Relaxed structures: Pnma NiSi(111) on I4/mmm ZrH2(101)

2 cells of NiSi(111) on 8 of ZrH2(101), with [01-1] along [11-1]; the film is strained by +4.7% and −0.1% in the plane and −1.0% along its normal. The learned potential PET-MAD placed the film on the substrate, for up to three pairs of terminations. DFT then relaxed up to 6 Å on each side of the interface, with the rest of the substrate held and the rest of the film rigid, and the same atoms of each slab alone.

The strained slab of Pnma NiSi(111) alone (40 Ni and 40 Si atoms), relaxed in r2SCAN+rVV10:
80
Lattice="-6.6601 0 0 2.5991 -11.9277 0 0 0 25.6" pbc="T T F"
Ni 2.139 -10.345 7.224
Ni -2.492 -4.383 7.225
Ni -0.553 -10.737 7.589
Ni -5.185 -4.773 7.59
Si 1.068 -6.981 7.92
Si -3.563 -1.016 7.919
Si -2.541 -10.026 8.178
Si -2.246 -6.298 8.24
Si -0.513 -4.061 8.178
Si -0.217 -0.333 8.24
Ni -1.032 -8.181 8.28
Ni -5.663 -2.217 8.281
Ni -3.714 -8.137 8.535
Ni -1.686 -2.173 8.535
Si 0.885 -9.371 8.699
Si -3.746 -3.406 8.698
Ni 0.492 -11.771 9.498
Ni -4.136 -5.807 9.497
Ni -2.249 -11.913 9.608
Ni -0.218 -5.949 9.607
Si -0.666 -8.234 10.461
Si -5.296 -2.27 10.461
Ni -2.667 -9.509 10.57
Ni -0.637 -3.546 10.57
Si 2.469 -11.489 10.767
Si -3.963 -7.67 10.77
Si -2.16 -5.525 10.767
Si -1.933 -1.706 10.77
Ni 1.193 -9.621 10.96
Ni -3.436 -3.657 10.96
Si -0.853 -10.842 11.132
Si -5.482 -4.879 11.131
Ni 0.74 -7.161 11.896
Ni -3.89 -1.197 11.896
Ni -2.019 -7.394 12.159
Ni 0.012 -1.431 12.159
Si -2.474 -9.684 12.873
Si -0.443 -3.72 12.873
Ni 2.157 -10.912 13.062
Ni -2.473 -4.948 13.062
Si 0.886 -9.049 13.223
Si -3.744 -3.085 13.223
Si -3.98 -6.94 13.257
Si -1.95 -0.977 13.257
Ni -0.624 -11.042 13.42
Ni -5.254 -5.078 13.42
Si -0.621 -6.307 13.607
Si -5.251 -0.343 13.607
Ni -1.079 -8.596 14.33
Ni -5.708 -2.632 14.33
Ni -3.816 -8.823 14.597
Ni -1.785 -2.859 14.597
Si 2.36 -11.101 15.352
Si -2.27 -5.137 15.352
Ni -4.284 -6.36 15.49
Ni -2.254 -0.396 15.49
Si -0.956 -10.474 15.694
Si 0.876 -8.363 15.725
Si -5.585 -4.51 15.694
Si -3.754 -2.4 15.725
Ni -0.405 -6.499 15.849
Ni -5.035 -0.535 15.849
Si -2.446 -7.711 16.052
Si -0.415 -1.747 16.052
Ni -2.924 -10.065 16.861
Ni -0.894 -4.102 16.861
Ni 0.991 -10.261 17.109
Ni -3.638 -4.298 17.109
Si -4.148 -6.486 17.833
Si -2.117 -0.522 17.833
Ni 0.515 -7.859 17.943
Ni -4.115 -1.895 17.943
Si -0.729 -6.005 18.148
Si -5.359 -0.041 18.148
Si -0.972 -9.789 18.177
Si -5.601 -3.825 18.177
Ni -2.177 -7.84 18.256
Ni -0.147 -1.876 18.256
Si -4.207 -8.908 18.385
Si -2.176 -2.944 18.385

The interface (64 H, 40 Ni, 40 Si and 32 Zr atoms), relaxed in r2SCAN+rVV10:
176
Lattice="-6.6601 0 0 2.5991 -11.9277 0 0 0 35.84" pbc="T T F"
H -3.131 -10.439 6.802
H 0.199 -10.439 6.802
H -4.613 -7.457 6.802
H -1.283 -7.457 6.802
H -2.765 -4.475 6.802
H 0.565 -4.475 6.802
H -4.248 -1.493 6.802
H -0.918 -1.493 6.802
Zr -1.434 -9.432 7.667
Zr 1.896 -9.432 7.667
Zr -2.916 -6.45 7.667
Zr 0.414 -6.45 7.667
Zr -4.399 -3.468 7.667
Zr -1.069 -3.468 7.667
Zr -5.881 -0.486 7.667
Zr -2.551 -0.486 7.667
H -1.632 -11.375 8.326
H 1.698 -11.375 8.326
H -3.114 -8.393 8.326
H 0.216 -8.393 8.326
H -4.596 -5.411 8.326
H -1.266 -5.411 8.326
H -6.079 -2.429 8.326
H -2.749 -2.429 8.326
H -1.66 -9.294 9.695
H 1.67 -9.294 9.695
H -3.143 -6.312 9.695
H 0.187 -6.312 9.695
H -4.625 -3.33 9.695
H -1.295 -3.33 9.695
H -6.107 -0.348 9.695
H -2.777 -0.348 9.695
Zr -1.851 -11.238 10.453
Zr 1.479 -11.238 10.453
Zr -3.333 -8.256 10.453
Zr -0.003 -8.256 10.453
Zr -4.815 -5.274 10.453
Zr -1.485 -5.274 10.453
Zr -2.967 -2.292 10.453
Zr 0.363 -2.292 10.453
H -3.514 -10.207 11.135
H -0.184 -10.207 11.135
H -4.997 -7.225 11.135
H -1.667 -7.225 11.135
H -3.149 -4.243 11.135
H 0.181 -4.243 11.135
H -4.631 -1.261 11.135
H -1.301 -1.261 11.135
H -2.011 -11.116 12.511
H 1.309 -11.105 12.499
H -3.492 -8.108 12.544
H -0.165 -8.131 12.543
H -4.995 -5.193 12.537
H -1.662 -5.189 12.533
H -3.159 -2.23 12.509
H 0.182 -2.203 12.502
Zr -1.522 -1.146 13.139
Zr -0.353 -10.083 13.235
Zr -3.682 -10.048 13.195
Zr -3.35 -4.169 13.23
Zr -0.007 -4.152 13.21
Zr -4.8 -1.159 13.172
Zr -1.839 -7.11 13.291
Zr 1.495 -7.106 13.281
H -6.452 -0.126 13.707
H -1.659 -3.129 13.842
H -4.981 -3.128 13.922
H -3.143 -0.124 13.882
H -1.987 -9.06 14.002
H 1.336 -9.068 13.952
H -0.144 -6.096 14.017
H -3.487 -6.096 14.053
H -3.687 -10.002 15.213
H -4.918 -1.113 15.249
H -1.66 -1.094 15.199
H -3.423 -4.109 15.289
H -0.065 -4.111 15.263
H -0.445 -10.056 15.369
H 1.512 -7.11 15.393
H -1.906 -7.047 15.36
Zr -6.638 -0.089 15.73
Zr -1.742 -3.023 15.909
Zr 1.348 -9.127 16.102
Zr -5.084 -3.067 16.066
Zr -3.269 -0.122 16.058
Zr -2.005 -8.955 16.186
Zr -0.138 -6.121 16.168
Zr -3.559 -6.002 16.305
H -0.06 -2.027 16.311
H 1.033 -11.095 16.446
H -5.213 -4.982 16.43
H -1.778 -4.976 16.4
H -3.395 -2.07 16.363
H -2.362 -10.985 16.548
H -0.243 -8.08 16.511
H -3.727 -8.034 16.739
Ni -3.362 -10.648 17.847
Ni -1.473 -4.633 17.951
Si -1.768 -6.962 18.328
Si -3.508 -3.945 18.429
Si 0.141 -0.908 18.36
Ni -3.816 -8.162 18.466
Si -5.145 -6.364 18.601
Ni -1.912 -2.087 18.597
Si 1.313 -10.089 18.714
Ni 0.064 -8.23 18.793
Ni -4.639 -2.103 18.841
Si -3.096 -0.2 18.786
Si 0.071 -3.391 18.922
Si -1.923 -9.457 19.097
Ni -3.149 -5.855 19.781
Ni -0.337 -5.779 19.755
Ni -2.449 -11.717 19.894
Ni 1.456 -11.923 20.093
Si -3.622 -8.245 20.74
Si -1.586 -2.304 20.809
Ni -3.613 -3.547 20.916
Ni 0.989 -9.502 20.977
Si -0.244 -7.628 21.102
Si -5.063 -5.517 21.093
Si -4.886 -1.688 21.139
Si -0.512 -11.488 21.209
Ni 0.292 -3.645 21.249
Ni -1.748 -9.585 21.356
Si -1.749 -4.878 21.438
Si -3.798 -10.8 21.527
Ni -2.224 -7.145 22.218
Ni -0.201 -1.195 22.248
Ni -4.968 -7.382 22.482
Ni -2.946 -1.452 22.529
Si 1.222 -9.681 23.23
Si -3.408 -3.717 23.23
Ni -0.808 -10.909 23.419
Ni -5.437 -4.946 23.419
Si -2.079 -9.046 23.58
Si -0.285 -6.938 23.614
Si -0.048 -3.083 23.58
Si -4.915 -0.974 23.614
Ni -3.589 -11.039 23.777
Ni -1.558 -5.075 23.777
Si -3.586 -6.304 23.964
Si -1.555 -0.34 23.964
Ni -4.047 -8.58 24.668
Ni -2.017 -2.616 24.668
Ni -0.127 -8.815 24.946
Ni -4.756 -2.851 24.946
Si -0.583 -11.099 25.694
Si -5.212 -5.135 25.694
Ni -0.586 -6.373 25.874
Ni -5.216 -0.409 25.874
Si -3.88 -10.464 26.039
Si -2.103 -8.329 26.036
Si -1.849 -4.5 26.039
Si -0.073 -2.365 26.036
Ni -3.378 -6.481 26.257
Ni -1.348 -0.517 26.257
Si 1.257 -7.724 26.395
Si -3.372 -1.76 26.395
Ni 0.832 -10.005 27.142
Ni -3.797 -4.041 27.142
Ni -1.936 -10.174 27.355
Ni 0.094 -4.21 27.355
Si -0.303 -6.469 28.222
Si -4.933 -0.505 28.222
Ni -2.261 -7.805 28.278
Ni -0.231 -1.841 28.278
Si -3.857 -9.697 28.507
Si -1.827 -3.733 28.507
Si 1.411 -11.798 28.636
Ni -4.951 -7.711 28.563
Si -3.219 -5.834 28.636
Ni -2.921 -1.747 28.563
Si -0.359 -8.936 28.829
Si -4.989 -2.972 28.829
Ni -0.628 -11.175 29.087
Ni -5.258 -5.211 29.087

The strained slab of Pnma NiSi(111) alone (40 Ni and 40 Si atoms), relaxed in r2SCAN+rVV10:
80
Lattice="-6.6601 0 0 2.5991 -11.9277 0 0 0 24" pbc="T T F"
Ni -3.74 -10.761 6.452
Ni -1.709 -4.798 6.452
Si -1.989 -7.037 6.719
Si 0.042 -1.073 6.719
Si 0.906 -10.081 6.966
Ni -4.064 -8.233 7.046
Si -5.168 -6.249 7.035
Si -3.723 -4.117 6.967
Ni -2.034 -2.269 7.046
Si -3.138 -0.285 7.035
Si -2.057 -9.472 7.337
Ni -0.087 -8.135 7.316
Si -0.027 -3.508 7.337
Ni -4.716 -2.171 7.316
Ni -2.445 -11.738 8.22
Ni -0.415 -5.774 8.22
Ni 1.452 -11.907 8.413
Ni -3.178 -5.943 8.413
Si -3.617 -8.234 9.202
Si -1.586 -2.27 9.202
Ni 1.022 -9.481 9.341
Ni -3.608 -3.517 9.341
Si -0.496 -11.468 9.54
Si -0.252 -7.624 9.536
Si -5.125 -5.504 9.54
Si -4.882 -1.66 9.536
Ni -1.759 -9.59 9.694
Ni 0.271 -3.626 9.694
Si -3.796 -10.813 9.886
Si -1.766 -4.849 9.886
Ni -2.218 -7.145 10.649
Ni -0.187 -1.181 10.649
Ni -4.967 -7.374 10.917
Ni -2.937 -1.41 10.917
Si 1.238 -9.666 11.631
Si -3.392 -3.702 11.631
Ni -0.792 -10.895 11.821
Ni -5.421 -4.931 11.821
Si -2.063 -9.032 11.982
Si -0.269 -6.923 12.016
Si -0.032 -3.068 11.982
Si -4.898 -0.959 12.016
Ni -3.573 -11.024 12.179
Ni -1.542 -5.06 12.179
Si -3.57 -6.289 12.366
Si -1.539 -0.325 12.366
Ni -4.031 -8.566 13.07
Ni -2.001 -2.602 13.07
Ni -0.111 -8.801 13.348
Ni -4.74 -2.837 13.348
Si -0.567 -11.084 14.096
Si -5.196 -5.12 14.096
Ni -0.57 -6.359 14.276
Ni -5.2 -0.395 14.276
Si -3.864 -10.45 14.44
Si -2.087 -8.315 14.437
Si -1.833 -4.486 14.44
Si -0.056 -2.351 14.437
Ni -3.362 -6.466 14.658
Ni -1.332 -0.502 14.658
Si 1.273 -7.709 14.797
Si -3.356 -1.745 14.797
Ni 0.848 -9.99 15.543
Ni -3.781 -4.026 15.543
Ni -1.92 -10.159 15.756
Ni 0.11 -4.195 15.756
Si -0.287 -6.454 16.623
Si -4.917 -0.49 16.623
Ni -2.245 -7.79 16.68
Ni -0.214 -1.827 16.68
Si -3.841 -9.682 16.909
Si -1.81 -3.718 16.909
Si 1.427 -11.783 17.037
Ni -4.935 -7.697 16.965
Si -3.202 -5.819 17.037
Ni -2.905 -1.733 16.965
Si -0.343 -8.921 17.23
Si -4.973 -2.957 17.23
Ni -0.612 -11.161 17.488
Ni -5.242 -5.197 17.488

The interface (64 H, 40 Ni, 40 Si and 32 Zr atoms), relaxed in r2SCAN+rVV10:
176
Lattice="-6.6601 0 0 2.5991 -11.9277 0 0 0 35.84" pbc="T T F"
H -3.131 -10.439 6.629
H 0.199 -10.439 6.629
H -4.613 -7.457 6.629
H -1.283 -7.457 6.629
H -2.765 -4.475 6.629
H 0.565 -4.475 6.629
H -4.248 -1.493 6.629
H -0.918 -1.493 6.629
Zr -1.434 -9.432 7.494
Zr 1.896 -9.432 7.494
Zr -2.916 -6.45 7.494
Zr 0.414 -6.45 7.494
Zr -4.399 -3.468 7.494
Zr -1.069 -3.468 7.494
Zr -5.881 -0.486 7.494
Zr -2.551 -0.486 7.494
H -1.632 -11.375 8.153
H 1.698 -11.375 8.153
H -3.114 -8.393 8.153
H 0.216 -8.393 8.153
H -4.596 -5.411 8.153
H -1.266 -5.411 8.153
H -6.079 -2.429 8.153
H -2.749 -2.429 8.153
H -1.66 -9.294 9.522
H 1.67 -9.294 9.522
H -3.143 -6.312 9.522
H 0.187 -6.312 9.522
H -4.625 -3.33 9.522
H -1.295 -3.33 9.522
H -6.107 -0.348 9.522
H -2.777 -0.348 9.522
Zr -1.851 -11.238 10.28
Zr 1.479 -11.238 10.28
Zr -3.333 -8.256 10.28
Zr -0.003 -8.256 10.28
Zr -4.815 -5.274 10.28
Zr -1.485 -5.274 10.28
Zr -2.967 -2.292 10.28
Zr 0.363 -2.292 10.28
H -3.514 -10.207 10.962
H -0.184 -10.207 10.962
H -4.997 -7.225 10.962
H -1.667 -7.225 10.962
H -3.149 -4.243 10.962
H 0.181 -4.243 10.962
H -4.631 -1.261 10.962
H -1.301 -1.261 10.962
H -2.022 -11.112 12.326
H 1.309 -11.118 12.328
H -3.156 -2.221 12.334
H 0.171 -2.229 12.338
H -3.492 -8.116 12.368
H -0.156 -8.104 12.372
H -4.984 -5.193 12.372
H -1.656 -5.183 12.367
Zr -3.693 -10.071 13.029
Zr -0.346 -10.052 13.017
Zr -4.844 -1.164 12.975
Zr -1.495 -1.161 12.973
Zr -1.836 -7.089 13.115
Zr -3.333 -4.161 13.066
Zr -0.005 -4.168 13.069
Zr 1.509 -7.11 13.153
H -6.473 -0.131 13.629
H -3.134 -0.149 13.569
H -1.996 -9.06 13.74
H -4.98 -3.128 13.718
H -1.64 -3.119 13.741
H 1.334 -9.074 13.803
H -3.472 -6.082 13.88
H -0.148 -6.09 13.885
H -4.915 -1.131 15.027
H -1.602 -1.107 15.04
H -3.788 -10.054 15.132
H -0.38 -9.969 15.086
H -3.382 -4.125 15.116
H -0.067 -4.123 15.109
H 1.454 -7.061 15.216
H -1.892 -7.045 15.231
Zr -3.272 -0.008 15.607
Zr -6.572 -0.14 15.726
Zr -2.063 -9.068 15.843
Zr -5.03 -3.099 15.845
Zr -1.742 -3.066 15.895
Zr 1.323 -9.014 16.003
H -3.363 -2.005 16.039
Zr -0.207 -6.014 16.124
H -0.03 -2.077 16.065
Zr -3.511 -6.006 16.165
H -2.311 -11.053 16.285
H 1.049 -11.043 16.33
H -1.843 -4.959 16.333
H -5.171 -4.996 16.401
H -0.417 -8.076 16.491
H -3.602 -8.104 16.637
Si 1.448 -7.058 18.115
Si -3.285 -1.019 18.052
Ni -0.55 -8.229 18.178
Si -0.043 -3.944 18.172
Si -3.445 -3.585 18.321
Ni -5.347 -2.081 18.294
Si -1.728 -10.168 18.352
Ni -3.319 -8.342 18.388
Si -1.896 -6.452 18.354
Si 0.034 -0.25 18.46
Ni -1.424 -2.212 18.584
Si 1.282 -9.628 18.713
Ni -3.798 -5.787 19.316
Ni 0.061 -5.901 19.446
Ni 0.715 -11.787 19.581
Ni -4.602 -0.034 19.711
Si -0.412 -8.355 20.423
Si -5.052 -2.363 20.47
Ni -2.488 -9.599 20.607
Ni -0.403 -3.623 20.577
Si -3.714 -7.703 20.704
Si -1.872 -5.579 20.76
Ni -3.174 -3.703 20.829
Si -1.689 -1.771 20.822
Si -3.95 -11.567 20.877
Ni 1.454 -9.67 20.999
Si -5.178 -4.951 21.074
Si -0.617 -10.873 21.195
Ni 0.974 -7.215 21.864
Ni -3.671 -1.274 21.898
Ni -1.786 -7.46 22.133
Ni 0.242 -1.541 22.197
Si -2.251 -9.759 22.879
Si -0.206 -3.82 22.859
Ni 2.383 -10.982 23.068
Ni -2.246 -5.018 23.068
Si 1.112 -9.119 23.229
Si -3.517 -3.155 23.229
Si -3.754 -7.01 23.263
Si -1.724 -1.046 23.263
Ni -0.398 -11.112 23.426
Ni -5.027 -5.148 23.426
Si -0.395 -6.377 23.613
Si -5.024 -0.413 23.613
Ni -0.855 -8.657 24.319
Ni -5.485 -2.693 24.319
Ni -3.603 -8.895 24.599
Ni -1.573 -2.931 24.599
Si -4.044 -11.168 25.345
Si -2.014 -5.204 25.345
Ni -4.055 -6.441 25.52
Ni -2.024 -0.478 25.52
Si -0.706 -10.535 25.704
Si 1.089 -8.395 25.7
Si -5.335 -4.571 25.704
Si -3.541 -2.431 25.7
Ni -0.191 -6.55 25.9
Ni -4.821 -0.586 25.9
Si -2.2 -7.817 26.026
Si -0.17 -1.853 26.026
Ni -2.648 -10.104 26.858
Ni -0.618 -4.14 26.858
Ni 1.265 -10.248 26.981
Ni -3.365 -4.284 26.981
Si -3.763 -6.669 27.791
Si -1.733 -0.705 27.791
Ni 0.857 -7.905 27.948
Ni -3.773 -1.941 27.948
Si -0.643 -9.769 28.191
Ni -1.842 -7.871 28.226
Si -5.273 -3.805 28.191
Ni 0.188 -1.907 28.226
Si -0.329 -6.018 28.27
Si -4.958 -0.054 28.27
Si -3.928 -9.093 28.542
Si -1.897 -3.129 28.542
Ni 2.327 -11.286 28.892
Ni -2.302 -5.322 28.892
Ni -0.399 -11.658 29.271
Ni -5.029 -5.694 29.271

The strained slab of Pnma NiSi(111) alone (40 Ni and 40 Si atoms), relaxed in r2SCAN+rVV10:
80
Lattice="-6.6601 0 0 2.5991 -11.9277 0 0 0 25.6" pbc="T T F"
Si 1.378 -7.199 7.216
Si -3.403 -1.293 7.166
Ni -0.661 -8.182 7.383
Si -1.873 -6.266 7.394
Si -0.293 -4.16 7.427
Ni -5.464 -2.347 7.406
Si -1.956 -10.014 7.521
Si 0.009 -0.424 7.483
Si 1.254 -9.621 7.744
Ni -3.346 -8.242 7.672
Si -3.471 -3.669 7.745
Ni -1.466 -2.29 7.701
Ni 0.686 -11.813 8.5
Ni -3.846 -5.837 8.487
Ni -4.63 -0.041 8.67
Ni 0.076 -6.033 8.761
Si -0.43 -8.379 9.574
Si -5.041 -2.41 9.574
Ni -0.416 -3.629 9.75
Ni -2.488 -9.599 9.782
Si -3.956 -11.575 9.915
Si -3.738 -7.722 9.872
Si -1.897 -5.624 9.908
Si -1.696 -1.753 9.893
Ni 1.419 -9.721 10.096
Ni -3.182 -3.753 10.096
Si -0.621 -10.94 10.238
Si -5.204 -4.973 10.241
Ni 0.967 -7.258 11.019
Ni -3.667 -1.284 11.008
Ni -1.787 -7.484 11.281
Ni 0.243 -1.524 11.281
Si -2.233 -9.798 12.019
Si -0.2 -3.832 12.005
Ni 2.392 -11.008 12.195
Ni -2.237 -5.045 12.195
Si 1.121 -9.146 12.356
Si -3.745 -7.037 12.39
Si -3.509 -3.182 12.356
Si -1.715 -1.073 12.39
Ni -0.389 -11.138 12.553
Ni -5.019 -5.174 12.553
Si -0.386 -6.403 12.74
Si -5.016 -0.439 12.74
Ni -0.846 -8.683 13.445
Ni -5.476 -2.72 13.445
Ni -3.595 -8.921 13.725
Ni -1.564 -2.957 13.725
Si -4.035 -11.194 14.472
Si -2.005 -5.23 14.472
Ni -4.046 -6.468 14.647
Ni -2.015 -0.504 14.647
Si -0.697 -10.562 14.83
Si 1.097 -8.421 14.826
Si -5.326 -4.598 14.83
Si -3.532 -2.457 14.826
Ni -0.182 -6.577 15.027
Ni -4.812 -0.613 15.027
Si -2.191 -7.843 15.153
Si -0.161 -1.879 15.153
Ni -2.639 -10.13 15.985
Ni -0.609 -4.167 15.985
Ni 1.273 -10.274 16.107
Ni -3.356 -4.311 16.107
Si -3.754 -6.696 16.918
Si -1.724 -0.732 16.918
Ni 0.865 -7.931 17.074
Ni -3.764 -1.967 17.074
Si -0.635 -9.795 17.317
Si -5.264 -3.831 17.317
Ni -1.833 -7.897 17.352
Si -0.32 -6.044 17.397
Ni 0.197 -1.933 17.352
Si -4.95 -0.081 17.397
Si -3.919 -9.12 17.669
Si -1.889 -3.156 17.669
Ni 2.336 -11.312 18.019
Ni -2.294 -5.349 18.019
Ni -0.39 -11.684 18.397
Ni -5.02 -5.721 18.397
